Relaxed structures from a DFT study of the reaction AsH3(g) → AsH2* + H* (dissociative adsorption) at two neighbouring rebonded atoms at a step's foot (bare Si and bare Si) on clean Si(001)-2×1 with rebonded SB steps

They can include metastable forms and reference structures, such as a clean host or a free molecule. Learned potentials proposed many of the starting structures, and made any amorphous part.

A slab (AsH67Si204), relaxed in r2SCAN+rVV10 with the first 128 atoms held:
272
Lattice="15.3748 0 0 0 30.7495 0 0 0 25" pbc="T T F"
H 1.922 0.789 6
H 5.766 0.789 6
H 9.609 0.789 6
H 13.453 0.789 6
H 1.922 3.055 6
H 5.766 3.055 6
H 9.609 3.055 6
H 13.453 3.055 6
H 1.922 4.633 6
H 5.766 4.633 6
H 9.609 4.633 6
H 13.453 4.633 6
H 1.922 6.899 6
H 5.766 6.899 6
H 9.609 6.899 6
H 13.453 6.899 6
H 1.922 8.476 6
H 5.766 8.476 6
H 9.609 8.476 6
H 13.453 8.476 6
H 1.922 10.742 6
H 5.766 10.742 6
H 9.609 10.742 6
H 13.453 10.742 6
H 1.922 12.32 6
H 5.766 12.32 6
H 9.609 12.32 6
H 13.453 12.32 6
H 1.922 14.586 6
H 5.766 14.586 6
H 9.609 14.586 6
H 13.453 14.586 6
H 1.922 16.164 6
H 5.766 16.164 6
H 9.609 16.164 6
H 13.453 16.164 6
H 1.922 18.43 6
H 5.766 18.43 6
H 9.609 18.43 6
H 13.453 18.43 6
H 1.922 20.007 6
H 5.766 20.007 6
H 9.609 20.007 6
H 13.453 20.007 6
H 1.922 22.273 6
H 5.766 22.273 6
H 9.609 22.273 6
H 13.453 22.273 6
H 1.922 23.851 6
H 5.766 23.851 6
H 9.609 23.851 6
H 13.453 23.851 6
H 1.922 26.117 6
H 5.766 26.117 6
H 9.609 26.117 6
H 13.453 26.117 6
H 1.922 27.695 6
H 5.766 27.695 6
H 9.609 27.695 6
H 13.453 27.695 6
H 1.922 29.961 6
H 5.766 29.961 6
H 9.609 29.961 6
H 13.453 29.961 6
Si 1.922 1.922 6.968
Si 5.766 1.922 6.968
Si 9.609 1.922 6.968
Si 13.453 1.922 6.968
Si 1.922 5.766 6.968
Si 5.766 5.766 6.968
Si 9.609 5.766 6.968
Si 13.453 5.766 6.968
Si 1.922 9.609 6.968
Si 5.766 9.609 6.968
Si 9.609 9.609 6.968
Si 13.453 9.609 6.968
Si 1.922 13.453 6.968
Si 5.766 13.453 6.968
Si 9.609 13.453 6.968
Si 13.453 13.453 6.968
Si 1.922 17.297 6.968
Si 5.766 17.297 6.968
Si 9.609 17.297 6.968
Si 13.453 17.297 6.968
Si 1.922 21.14 6.968
Si 5.766 21.14 6.968
Si 9.609 21.14 6.968
Si 13.453 21.14 6.968
Si 1.922 24.984 6.968
Si 5.766 24.984 6.968
Si 9.609 24.984 6.968
Si 13.453 24.984 6.968
Si 1.922 28.828 6.968
Si 5.766 28.828 6.968
Si 9.609 28.828 6.968
Si 13.453 28.828 6.968
Si 0 1.922 8.327
Si 3.844 1.922 8.327
Si 7.687 1.922 8.327
Si 11.531 1.922 8.327
Si 0 5.766 8.327
Si 3.844 5.766 8.327
Si 7.687 5.766 8.327
Si 11.531 5.766 8.327
Si 0 9.609 8.327
Si 3.844 9.609 8.327
Si 7.687 9.609 8.327
Si 11.531 9.609 8.327
Si 0 13.453 8.327
Si 3.844 13.453 8.327
Si 7.687 13.453 8.327
Si 11.531 13.453 8.327
Si 0 17.297 8.327
Si 3.844 17.297 8.327
Si 7.687 17.297 8.327
Si 11.531 17.297 8.327
Si 0 21.14 8.327
Si 3.844 21.14 8.327
Si 7.687 21.14 8.327
Si 11.531 21.14 8.327
Si 0 24.984 8.327
Si 3.844 24.984 8.327
Si 7.687 24.984 8.327
Si 11.531 24.984 8.327
Si 0 28.828 8.327
Si 3.844 28.828 8.327
Si 7.687 28.828 8.327
Si 11.531 28.828 8.327
Si -0.001 3.834 9.616
Si 7.686 3.834 9.616
Si 3.842 3.854 9.615
Si 11.529 3.854 9.614
Si 0.011 11.529 9.624
Si 3.886 11.516 9.614
Si 7.696 11.531 9.612
Si 11.582 11.517 9.612
Si 0.012 26.908 9.618
Si 3.89 26.923 9.618
Si 7.7 26.907 9.618
Si 11.578 26.923 9.619
Si 3.854 15.375 9.675
Si 7.654 15.373 9.672
Si 11.54 15.375 9.674
Si 15.34 15.373 9.673
Si 3.873 19.218 9.716
Si 7.655 19.218 9.711
Si 11.559 19.218 9.717
Si 15.342 19.218 9.71
Si 3.853 23.06 9.674
Si 7.653 23.063 9.672
Si 11.54 23.061 9.674
Si 15.341 23.063 9.672
Si 3.841 7.709 9.783
Si 7.685 7.704 9.794
Si 11.528 7.709 9.782
Si 15.372 7.706 9.798
Si 3.84 30.736 9.793
Si 7.685 30.724 9.783
Si 11.527 30.737 9.793
Si 15.372 30.724 9.783
Si 1.921 3.844 10.94
Si 5.763 3.845 10.939
Si 9.608 3.845 10.939
Si 13.45 3.845 10.939
Si 1.956 11.489 10.892
Si 9.645 11.486 10.862
Si 1.954 26.945 10.886
Si 9.642 26.946 10.887
Si 5.793 11.564 10.955
Si 13.486 11.562 10.978
Si 1.907 15.354 10.964
Si 9.594 15.35 10.965
Si 1.915 19.217 11.011
Si 9.602 19.214 11.013
Si 1.906 23.079 10.965
Si 9.593 23.079 10.964
Si 5.803 26.867 10.971
Si 13.49 26.869 10.971
Si 5.75 15.404 11.082
Si 13.435 15.404 11.081
Si 5.748 23.026 11.081
Si 13.435 23.027 11.079
Si 1.924 7.737 11.232
Si 9.61 7.738 11.226
Si 5.757 7.754 11.228
Si 13.442 7.753 11.231
Si 5.767 19.217 11.186
Si 13.454 19.215 11.185
Si 1.911 30.702 11.228
Si 5.767 30.687 11.226
Si 9.598 30.702 11.228
Si 13.455 30.688 11.226
Si 1.926 13.386 12.209
Si 9.617 13.37 12.191
Si 1.925 25.05 12.203
Si 9.614 25.049 12.203
Si 1.9 17.265 12.312
Si 9.587 17.26 12.316
Si 1.901 21.168 12.314
Si 9.588 21.168 12.313
Si 5.737 13.438 12.353
Si 13.417 13.446 12.363
Si 5.733 24.985 12.358
Si 13.42 24.985 12.357
Si 1.812 2.01 12.457
Si 5.864 2.002 12.453
Si 9.501 2.01 12.457
Si 13.552 2.003 12.454
Si 2.029 5.678 12.459
Si 5.655 5.689 12.455
Si 9.716 5.681 12.457
Si 13.342 5.686 12.456
Si 2.014 9.792 12.549
Si 5.658 9.826 12.532
Si 9.703 9.811 12.501
Si 1.998 28.644 12.537
Si 9.686 28.644 12.539
Si 13.332 9.808 12.57
Si 5.774 17.252 12.56
Si 13.46 17.25 12.558
Si 5.774 21.18 12.561
Si 13.461 21.18 12.556
Si 5.661 28.626 12.553
Si 13.348 28.628 12.554
Si 3.84 2.9 13.194
Si 11.528 2.903 13.195
Si 7.683 4.788 13.183
Si 15.371 4.788 13.187
Si 7.681 27.732 13.347
Si 15.368 27.734 13.348
Si 7.692 10.657 13.416
Si 15.368 10.691 13.352
Si 3.808 12.921 13.617
Si 11.483 12.916 13.616
Si 0.034 13.149 13.573
Si 7.733 13.159 13.566
Si 0.035 25.279 13.571
Si 7.724 25.277 13.571
Si 3.8 25.504 13.614
Si 11.489 25.506 13.614
Si 0.104 17.095 13.835
Si 3.741 17.12 13.797
Si 7.791 17.102 13.84
Si 11.43 17.116 13.801
Si 0.103 21.334 13.835
Si 3.742 21.31 13.8
Si 7.793 21.331 13.838
Si 11.43 21.31 13.797
Si 7.681 2.562 13.897
Si 15.368 2.56 13.9
Si 3.844 5.13 13.909
Si 11.53 5.133 13.909
Si 3.832 10.432 14
Si 11.475 10.426 14.008
Si 3.813 27.995 13.983
Si 11.5 27.997 13.987
Si 2.876 14.934 14.4
Si 10.555 14.934 14.406
Si 2.871 23.491 14.405
Si 10.562 23.492 14.406
Si 2.904 19.214 14.542
Si 10.595 19.214 14.539
Si 0.682 19.215 14.802
Si 8.374 19.217 14.817
Si 0.652 15.014 15.021
Si 8.334 15.017 15.016
Si 0.648 23.415 15.02
Si 8.339 23.414 15.022
H 8.46 8.046 15.117
H 7.871 10.191 15.209
H 6.427 8.593 15.702
As 7.83 8.925 16.185

A slab (AsH67Si204), relaxed in r2SCAN+rVV10 with the first 128 atoms held:
272
Lattice="15.3748 0 0 0 30.7495 0 0 0 25" pbc="T T F"
H 1.922 0.789 6
H 5.766 0.789 6
H 9.609 0.789 6
H 13.453 0.789 6
H 1.922 3.055 6
H 5.766 3.055 6
H 9.609 3.055 6
H 13.453 3.055 6
H 1.922 4.633 6
H 5.766 4.633 6
H 9.609 4.633 6
H 13.453 4.633 6
H 1.922 6.899 6
H 5.766 6.899 6
H 9.609 6.899 6
H 13.453 6.899 6
H 1.922 8.476 6
H 5.766 8.476 6
H 9.609 8.476 6
H 13.453 8.476 6
H 1.922 10.742 6
H 5.766 10.742 6
H 9.609 10.742 6
H 13.453 10.742 6
H 1.922 12.32 6
H 5.766 12.32 6
H 9.609 12.32 6
H 13.453 12.32 6
H 1.922 14.586 6
H 5.766 14.586 6
H 9.609 14.586 6
H 13.453 14.586 6
H 1.922 16.164 6
H 5.766 16.164 6
H 9.609 16.164 6
H 13.453 16.164 6
H 1.922 18.43 6
H 5.766 18.43 6
H 9.609 18.43 6
H 13.453 18.43 6
H 1.922 20.007 6
H 5.766 20.007 6
H 9.609 20.007 6
H 13.453 20.007 6
H 1.922 22.273 6
H 5.766 22.273 6
H 9.609 22.273 6
H 13.453 22.273 6
H 1.922 23.851 6
H 5.766 23.851 6
H 9.609 23.851 6
H 13.453 23.851 6
H 1.922 26.117 6
H 5.766 26.117 6
H 9.609 26.117 6
H 13.453 26.117 6
H 1.922 27.695 6
H 5.766 27.695 6
H 9.609 27.695 6
H 13.453 27.695 6
H 1.922 29.961 6
H 5.766 29.961 6
H 9.609 29.961 6
H 13.453 29.961 6
Si 1.922 1.922 6.968
Si 5.766 1.922 6.968
Si 9.609 1.922 6.968
Si 13.453 1.922 6.968
Si 1.922 5.766 6.968
Si 5.766 5.766 6.968
Si 9.609 5.766 6.968
Si 13.453 5.766 6.968
Si 1.922 9.609 6.968
Si 5.766 9.609 6.968
Si 9.609 9.609 6.968
Si 13.453 9.609 6.968
Si 1.922 13.453 6.968
Si 5.766 13.453 6.968
Si 9.609 13.453 6.968
Si 13.453 13.453 6.968
Si 1.922 17.297 6.968
Si 5.766 17.297 6.968
Si 9.609 17.297 6.968
Si 13.453 17.297 6.968
Si 1.922 21.14 6.968
Si 5.766 21.14 6.968
Si 9.609 21.14 6.968
Si 13.453 21.14 6.968
Si 1.922 24.984 6.968
Si 5.766 24.984 6.968
Si 9.609 24.984 6.968
Si 13.453 24.984 6.968
Si 1.922 28.828 6.968
Si 5.766 28.828 6.968
Si 9.609 28.828 6.968
Si 13.453 28.828 6.968
Si 0 1.922 8.327
Si 3.844 1.922 8.327
Si 7.687 1.922 8.327
Si 11.531 1.922 8.327
Si 0 5.766 8.327
Si 3.844 5.766 8.327
Si 7.687 5.766 8.327
Si 11.531 5.766 8.327
Si 0 9.609 8.327
Si 3.844 9.609 8.327
Si 7.687 9.609 8.327
Si 11.531 9.609 8.327
Si 0 13.453 8.327
Si 3.844 13.453 8.327
Si 7.687 13.453 8.327
Si 11.531 13.453 8.327
Si 0 17.297 8.327
Si 3.844 17.297 8.327
Si 7.687 17.297 8.327
Si 11.531 17.297 8.327
Si 0 21.14 8.327
Si 3.844 21.14 8.327
Si 7.687 21.14 8.327
Si 11.531 21.14 8.327
Si 0 24.984 8.327
Si 3.844 24.984 8.327
Si 7.687 24.984 8.327
Si 11.531 24.984 8.327
Si 0 28.828 8.327
Si 3.844 28.828 8.327
Si 7.687 28.828 8.327
Si 11.531 28.828 8.327
Si -0.001 3.834 9.616
Si 7.686 3.834 9.616
Si 3.842 3.854 9.615
Si 11.529 3.854 9.614
Si 0.012 11.528 9.624
Si 3.887 11.516 9.614
Si 7.696 11.531 9.612
Si 11.582 11.517 9.612
Si 0.013 26.908 9.618
Si 3.89 26.923 9.618
Si 7.699 26.907 9.618
Si 11.578 26.923 9.618
Si 3.854 15.375 9.675
Si 7.654 15.373 9.672
Si 11.541 15.375 9.674
Si 15.341 15.373 9.672
Si 3.873 19.218 9.716
Si 7.654 19.218 9.711
Si 11.56 19.218 9.717
Si 15.342 19.218 9.71
Si 3.852 23.06 9.674
Si 7.653 23.063 9.673
Si 11.54 23.061 9.674
Si 15.341 23.063 9.671
Si 3.841 7.71 9.783
Si 7.684 7.704 9.795
Si 11.528 7.709 9.781
Si 15.372 7.706 9.798
Si 3.84 30.736 9.793
Si 7.685 30.724 9.783
Si 11.527 30.737 9.793
Si 15.372 30.724 9.783
Si 1.921 3.845 10.94
Si 5.764 3.845 10.939
Si 9.608 3.844 10.939
Si 13.45 3.845 10.939
Si 1.957 11.488 10.892
Si 9.645 11.484 10.861
Si 1.954 26.946 10.886
Si 9.641 26.945 10.886
Si 5.794 11.563 10.957
Si 13.487 11.562 10.977
Si 1.907 15.353 10.964
Si 9.595 15.351 10.965
Si 1.915 19.217 11.011
Si 9.602 19.214 11.013
Si 1.906 23.08 10.965
Si 9.594 23.078 10.965
Si 5.802 26.866 10.971
Si 13.49 26.868 10.97
Si 5.75 15.405 11.082
Si 13.436 15.404 11.08
Si 5.747 23.025 11.081
Si 13.435 23.027 11.078
Si 1.925 7.739 11.232
Si 9.61 7.739 11.225
Si 5.757 7.755 11.229
Si 13.442 7.753 11.231
Si 5.767 19.216 11.186
Si 13.455 19.215 11.184
Si 1.91 30.702 11.228
Si 5.768 30.686 11.226
Si 9.598 30.702 11.228
Si 13.455 30.688 11.226
Si 1.927 13.385 12.209
Si 9.617 13.37 12.19
Si 9.614 25.049 12.203
Si 1.925 25.05 12.203
Si 1.9 17.264 12.311
Si 9.588 17.261 12.315
Si 1.9 21.168 12.314
Si 9.589 21.167 12.314
Si 5.737 13.439 12.354
Si 13.418 13.445 12.362
Si 5.732 24.984 12.359
Si 13.421 24.985 12.356
Si 1.812 2.009 12.457
Si 5.865 2.002 12.454
Si 9.5 2.01 12.458
Si 13.552 2.003 12.454
Si 2.029 5.679 12.459
Si 5.655 5.689 12.455
Si 9.716 5.682 12.455
Si 13.342 5.686 12.455
Si 5.656 9.827 12.534
Si 9.702 9.812 12.5
Si 1.998 28.644 12.538
Si 9.686 28.643 12.538
Si 2.015 9.793 12.551
Si 13.332 9.809 12.569
Si 5.773 17.252 12.56
Si 13.461 17.25 12.557
Si 5.773 21.18 12.561
Si 13.461 21.18 12.556
Si 5.66 28.625 12.553
Si 13.348 28.627 12.553
Si 3.841 2.9 13.193
Si 11.528 2.902 13.194
Si 7.684 4.789 13.181
Si 15.371 4.79 13.187
Si 7.68 27.732 13.346
Si 15.367 27.733 13.348
Si 7.691 10.659 13.416
Si 15.368 10.692 13.351
Si 3.808 12.921 13.618
Si 11.483 12.916 13.613
Si 0.034 13.149 13.573
Si 7.734 13.161 13.565
Si 0.035 25.278 13.571
Si 7.724 25.277 13.571
Si 3.799 25.504 13.615
Si 11.49 25.505 13.614
Si 0.104 17.094 13.834
Si 3.74 17.12 13.797
Si 7.791 17.102 13.84
Si 11.431 17.115 13.8
Si 0.103 21.335 13.835
Si 3.741 21.31 13.801
Si 7.794 21.332 13.837
Si 11.432 21.309 13.797
Si 7.681 2.563 13.899
Si 15.368 2.562 13.899
Si 3.844 5.13 13.909
Si 11.53 5.133 13.908
Si 3.832 10.431 14.005
Si 11.475 10.426 14.006
Si 3.812 27.995 13.985
Si 11.5 27.997 13.987
Si 2.874 14.934 14.401
Si 10.557 14.933 14.405
Si 2.869 23.492 14.406
Si 10.565 23.491 14.406
Si 2.905 19.214 14.544
Si 10.598 19.213 14.54
Si 0.683 19.215 14.798
Si 8.377 19.217 14.813
Si 0.651 15.013 15.024
Si 8.336 15.017 15.016
Si 0.646 23.416 15.022
Si 8.342 23.414 15.019
H 8.426 8.057 15.125
H 7.88 10.21 15.214
H 6.418 8.646 15.758
As 7.84 8.955 16.201

A slab (AsH67Si204), relaxed in r2SCAN+rVV10 with the first 128 atoms held:
272
Lattice="15.3748 0 0 0 30.7495 0 0 0 25" pbc="T T F"
H 1.922 0.789 6
H 5.766 0.789 6
H 9.609 0.789 6
H 13.453 0.789 6
H 1.922 3.055 6
H 5.766 3.055 6
H 9.609 3.055 6
H 13.453 3.055 6
H 1.922 4.633 6
H 5.766 4.633 6
H 9.609 4.633 6
H 13.453 4.633 6
H 1.922 6.899 6
H 5.766 6.899 6
H 9.609 6.899 6
H 13.453 6.899 6
H 1.922 8.476 6
H 5.766 8.476 6
H 9.609 8.476 6
H 13.453 8.476 6
H 1.922 10.742 6
H 5.766 10.742 6
H 9.609 10.742 6
H 13.453 10.742 6
H 1.922 12.32 6
H 5.766 12.32 6
H 9.609 12.32 6
H 13.453 12.32 6
H 1.922 14.586 6
H 5.766 14.586 6
H 9.609 14.586 6
H 13.453 14.586 6
H 1.922 16.164 6
H 5.766 16.164 6
H 9.609 16.164 6
H 13.453 16.164 6
H 1.922 18.43 6
H 5.766 18.43 6
H 9.609 18.43 6
H 13.453 18.43 6
H 1.922 20.007 6
H 5.766 20.007 6
H 9.609 20.007 6
H 13.453 20.007 6
H 1.922 22.273 6
H 5.766 22.273 6
H 9.609 22.273 6
H 13.453 22.273 6
H 1.922 23.851 6
H 5.766 23.851 6
H 9.609 23.851 6
H 13.453 23.851 6
H 1.922 26.117 6
H 5.766 26.117 6
H 9.609 26.117 6
H 13.453 26.117 6
H 1.922 27.695 6
H 5.766 27.695 6
H 9.609 27.695 6
H 13.453 27.695 6
H 1.922 29.961 6
H 5.766 29.961 6
H 9.609 29.961 6
H 13.453 29.961 6
Si 1.922 1.922 6.968
Si 5.766 1.922 6.968
Si 9.609 1.922 6.968
Si 13.453 1.922 6.968
Si 1.922 5.766 6.968
Si 5.766 5.766 6.968
Si 9.609 5.766 6.968
Si 13.453 5.766 6.968
Si 1.922 9.609 6.968
Si 5.766 9.609 6.968
Si 9.609 9.609 6.968
Si 13.453 9.609 6.968
Si 1.922 13.453 6.968
Si 5.766 13.453 6.968
Si 9.609 13.453 6.968
Si 13.453 13.453 6.968
Si 1.922 17.297 6.968
Si 5.766 17.297 6.968
Si 9.609 17.297 6.968
Si 13.453 17.297 6.968
Si 1.922 21.14 6.968
Si 5.766 21.14 6.968
Si 9.609 21.14 6.968
Si 13.453 21.14 6.968
Si 1.922 24.984 6.968
Si 5.766 24.984 6.968
Si 9.609 24.984 6.968
Si 13.453 24.984 6.968
Si 1.922 28.828 6.968
Si 5.766 28.828 6.968
Si 9.609 28.828 6.968
Si 13.453 28.828 6.968
Si 0 1.922 8.327
Si 3.844 1.922 8.327
Si 7.687 1.922 8.327
Si 11.531 1.922 8.327
Si 0 5.766 8.327
Si 3.844 5.766 8.327
Si 7.687 5.766 8.327
Si 11.531 5.766 8.327
Si 0 9.609 8.327
Si 3.844 9.609 8.327
Si 7.687 9.609 8.327
Si 11.531 9.609 8.327
Si 0 13.453 8.327
Si 3.844 13.453 8.327
Si 7.687 13.453 8.327
Si 11.531 13.453 8.327
Si 0 17.297 8.327
Si 3.844 17.297 8.327
Si 7.687 17.297 8.327
Si 11.531 17.297 8.327
Si 0 21.14 8.327
Si 3.844 21.14 8.327
Si 7.687 21.14 8.327
Si 11.531 21.14 8.327
Si 0 24.984 8.327
Si 3.844 24.984 8.327
Si 7.687 24.984 8.327
Si 11.531 24.984 8.327
Si 0 28.828 8.327
Si 3.844 28.828 8.327
Si 7.687 28.828 8.327
Si 11.531 28.828 8.327
Si 7.685 3.834 9.616
Si 15.372 3.834 9.616
Si 3.841 3.854 9.615
Si 11.528 3.854 9.615
Si 0.012 11.529 9.625
Si 3.886 11.516 9.613
Si 7.696 11.531 9.613
Si 11.582 11.517 9.613
Si 0.012 26.908 9.618
Si 3.89 26.923 9.618
Si 7.7 26.907 9.618
Si 11.577 26.923 9.619
Si 3.854 15.375 9.675
Si 7.654 15.373 9.672
Si 11.541 15.375 9.675
Si 15.34 15.373 9.673
Si 3.873 19.218 9.716
Si 7.655 19.218 9.711
Si 11.56 19.218 9.717
Si 15.342 19.218 9.71
Si 3.853 23.06 9.674
Si 7.653 23.063 9.672
Si 11.54 23.06 9.674
Si 15.34 23.063 9.671
Si 3.841 7.71 9.782
Si 7.685 7.704 9.794
Si 11.528 7.709 9.782
Si 15.372 7.706 9.797
Si 3.839 30.736 9.793
Si 7.684 30.724 9.783
Si 11.527 30.736 9.793
Si 15.372 30.724 9.784
Si 1.919 3.844 10.939
Si 5.762 3.845 10.939
Si 9.607 3.845 10.94
Si 13.449 3.844 10.939
Si 1.957 11.486 10.892
Si 9.645 11.485 10.864
Si 1.954 26.946 10.886
Si 9.641 26.945 10.887
Si 5.793 11.564 10.955
Si 13.486 11.563 10.978
Si 1.907 15.352 10.965
Si 9.594 15.351 10.965
Si 1.915 19.216 11.011
Si 9.602 19.215 11.013
Si 1.906 23.079 10.965
Si 9.594 23.079 10.965
Si 5.802 26.866 10.971
Si 13.49 26.868 10.97
Si 5.75 15.404 11.082
Si 13.435 15.404 11.082
Si 5.748 23.026 11.081
Si 13.435 23.026 11.079
Si 1.924 7.738 11.231
Si 9.61 7.738 11.226
Si 5.758 7.755 11.227
Si 13.442 7.753 11.231
Si 5.767 19.217 11.186
Si 13.454 19.215 11.185
Si 1.91 30.702 11.229
Si 5.766 30.686 11.226
Si 9.598 30.701 11.228
Si 13.454 30.687 11.226
Si 1.928 13.383 12.209
Si 9.616 13.371 12.191
Si 1.923 25.05 12.203
Si 9.614 25.049 12.204
Si 1.9 17.263 12.312
Si 9.587 17.261 12.316
Si 1.901 21.168 12.314
Si 9.588 21.168 12.313
Si 5.737 13.438 12.354
Si 13.417 13.445 12.364
Si 5.732 24.985 12.359
Si 13.42 24.986 12.356
Si 1.812 2.01 12.458
Si 5.861 2.002 12.452
Si 9.502 2.008 12.456
Si 13.552 2.003 12.454
Si 2.028 5.679 12.457
Si 5.656 5.69 12.453
Si 9.716 5.682 12.457
Si 13.342 5.687 12.455
Si 5.659 9.827 12.531
Si 9.703 9.81 12.503
Si 1.998 28.644 12.538
Si 9.687 28.644 12.539
Si 2.015 9.791 12.551
Si 13.333 9.809 12.569
Si 13.46 17.25 12.56
Si 5.774 17.252 12.559
Si 5.774 21.18 12.561
Si 13.461 21.179 12.557
Si 5.661 28.626 12.553
Si 13.348 28.627 12.553
Si 3.839 2.904 13.194
Si 11.528 2.903 13.194
Si 7.683 4.79 13.185
Si 15.37 4.788 13.187
Si 7.681 27.732 13.347
Si 15.367 27.733 13.349
Si 7.692 10.66 13.417
Si 15.369 10.69 13.353
Si 3.808 12.917 13.618
Si 11.482 12.916 13.616
Si 0.035 13.148 13.573
Si 7.733 13.161 13.566
Si 0.034 25.278 13.571
Si 7.725 25.277 13.572
Si 3.798 25.504 13.614
Si 11.489 25.507 13.614
Si 0.105 17.095 13.836
Si 3.742 17.119 13.797
Si 7.79 17.1 13.84
Si 11.429 17.115 13.801
Si 0.103 21.332 13.835
Si 3.741 21.31 13.801
Si 7.794 21.33 13.838
Si 11.431 21.31 13.797
Si 7.68 2.562 13.891
Si 15.367 2.56 13.9
Si 3.844 5.135 13.906
Si 11.53 5.133 13.909
Si 3.834 10.428 14.003
Si 11.477 10.426 14.007
Si 3.812 27.994 13.985
Si 11.501 27.998 13.988
Si 2.878 14.932 14.4
Si 10.551 14.933 14.405
Si 2.865 23.492 14.404
Si 10.567 23.492 14.407
Si 2.906 19.214 14.541
Si 10.594 19.213 14.538
Si 0.684 19.214 14.805
Si 8.374 19.216 14.816
Si 0.655 15.013 15.021
Si 8.332 15.017 15.02
Si 0.643 23.414 15.023
Si 8.344 23.413 15.019
H 8.256 8.009 15.107
H 7.89 10.201 15.207
H 6.318 8.756 15.777
As 7.767 8.951 16.195
